Relaxed structures from a DFT study of Fe on Si's site in SiC (P63mc); 4H polytype, on the hexagonal site of Si

They can include metastable forms, forms that only their symmetry keeps from distorting, and reference structures, such as a clean host or a free molecule. Many lattices were held, and may come from another functional. Learned potentials proposed many of the starting structures, and made any amorphous part.

A supercell with the defect (80 C, 1 Fe and 79 Si atoms, net moment 4 μB), relaxed in HSE06:
160
Lattice="-6.1558 10.6622 0 7.6948 -2.6655 -10.0772 -12.3116 -5.3311 0" pbc="T T T"
C -6.157 -5.333 -8.187
C -3.077 -5.328 -8.187
C -7.691 -2.667 -8.188
C -4.622 -2.671 -8.188
C -1.544 -2.663 -8.191
C 1.54 -2.667 -8.187
C 4.615 -2.668 -8.187
C -3.105 -0.075 -8.239
C -9.235 0.002 -8.189
C -6.169 -0.004 -8.191
C 0.006 0.005 -8.186
C 3.08 -0.001 -8.186
C -10.777 2.67 -8.188
C -7.713 2.666 -8.189
C -4.704 2.672 -8.233
C -1.452 2.704 -8.22
C 1.561 2.667 -8.187
C -6.159 5.326 -8.191
C -3.073 5.323 -8.185
C 0.009 5.341 -8.187
Si -4.618 -6.218 -7.558
Si -6.159 -3.558 -7.557
Si -3.083 -3.552 -7.556
Si 0.006 -3.551 -7.552
Si -7.703 -0.893 -7.559
Si -4.641 -0.895 -7.552
Si 1.541 -0.889 -7.557
Si 4.616 -0.892 -7.558
Si -9.245 1.776 -7.558
Si -6.184 1.765 -7.553
Fe -3.074 1.781 -7.554
Si 0.017 1.788 -7.556
Si 3.085 1.776 -7.557
Si -7.7 4.438 -7.556
Si -1.524 4.439 -7.556
Si 1.541 4.443 -7.558
Si -3.077 7.103 -7.557
Si 0 7.111 -7.558
Si -1.525 -0.871 -7.545
Si -4.603 4.44 -7.545
C -7.697 -6.221 -5.663
C -9.232 -3.555 -5.661
C -6.157 -3.554 -5.662
C -3.08 -3.552 -5.662
C -10.772 -0.888 -5.662
C -7.697 -0.889 -5.663
C -4.62 -0.888 -5.66
C -1.542 -0.883 -5.659
C 1.537 -0.89 -5.662
C -12.313 1.778 -5.663
C -9.237 1.777 -5.663
C -6.162 1.776 -5.66
C 0.005 1.779 -5.659
C -10.774 4.444 -5.663
C -7.697 4.442 -5.662
C -4.618 4.438 -5.658
C -1.536 4.442 -5.66
C -6.158 7.108 -5.662
C -3.081 7.105 -5.663
C -3.074 1.783 -5.571
Si -6.157 -5.331 -5.042
Si -10.77 -2.664 -5.038
Si -7.695 -2.665 -5.04
Si -4.618 -2.664 -5.038
Si -1.541 -2.662 -5.04
Si -9.234 0 -5.041
Si -6.159 0.001 -5.037
Si -3.082 0.006 -5.026
Si 0.001 0.006 -5.037
Si 3.077 0 -5.042
Si -10.774 2.667 -5.042
Si -7.697 2.666 -5.038
Si -4.618 2.661 -5.026
Si -1.535 2.667 -5.027
Si -9.234 5.333 -5.041
Si -6.156 5.33 -5.039
Si -3.075 5.328 -5.038
Si 0 5.331 -5.041
Si -4.617 7.997 -5.039
Si -1.541 7.995 -5.043
C -9.236 -5.332 -3.152
C -7.694 -2.664 -3.151
C -12.311 -0.001 -3.151
C -9.232 0 -3.151
C -13.854 2.663 -3.154
C -10.773 2.666 -3.153
C -12.313 5.331 -3.153
C -9.232 5.332 -3.152
C -6.154 5.33 -3.152
C -7.695 7.999 -3.152
C -4.618 7.996 -3.15
C -10.77 -2.664 -3.147
C -4.617 -2.667 -3.148
C -6.156 -0.001 -3.147
C -3.079 -0.008 -3.136
C 0 0.001 -3.148
C -7.695 2.666 -3.149
C -4.625 2.668 -3.135
C -1.529 2.67 -3.134
C -3.078 5.329 -3.149
Si -10.773 -4.441 -2.52
Si -7.698 -4.442 -2.529
Si -12.307 -1.775 -2.513
Si -9.231 -1.776 -2.52
Si -6.154 -1.778 -2.519
Si -3.077 -1.78 -2.514
Si -13.85 0.887 -2.522
Si -10.772 0.886 -2.529
Si -7.694 0.89 -2.52
Si -4.616 0.889 -2.515
Si -1.539 0.89 -2.516
Si -15.39 3.554 -2.522
Si -12.316 3.552 -2.531
Si -9.232 3.556 -2.524
Si -6.158 3.556 -2.514
Si -3.076 3.552 -2.517
Si -10.771 6.219 -2.521
Si -7.689 6.223 -2.525
Si -4.615 6.219 -2.52
Si -6.155 8.886 -2.52
C -10.773 -4.44 -0.623
C -12.308 -1.776 -0.618
C -9.231 -1.776 -0.622
C -6.153 -1.779 -0.621
C -13.849 0.887 -0.625
C -10.772 0.882 -0.636
C -7.692 0.889 -0.622
C -4.617 0.887 -0.619
C -1.539 0.888 -0.62
C -12.318 3.55 -0.638
C -15.39 3.554 -0.625
C -9.231 3.555 -0.629
C -6.157 3.556 -0.618
C -3.077 3.554 -0.62
C -13.858 6.222 -0.636
C -10.771 6.215 -0.625
C -7.684 6.224 -0.637
C -4.613 6.22 -0.624
C -9.233 8.88 -0.618
C -6.154 8.887 -0.624
Si -10.771 -2.665 0
Si -7.693 -2.669 -0.007
Si -12.312 0 -0.002
Si -9.233 0.002 -0.008
Si -6.155 -0.002 -0.001
Si -3.079 -0.004 0
Si -0.002 0 -0.001
Si -13.855 2.662 -0.006
Si -10.777 2.665 -0.035
Si -7.696 2.667 -0.001
Si -4.618 2.665 0
Si -1.539 2.664 -0.001
Si -15.393 5.33 -0.004
Si -12.317 5.325 -0.027
Si -9.222 5.334 -0.003
Si -6.153 5.333 0
Si -3.078 5.329 -0.001
Si -10.772 7.99 0
Si -7.692 7.994 0
Si -4.618 7.996 -0.003
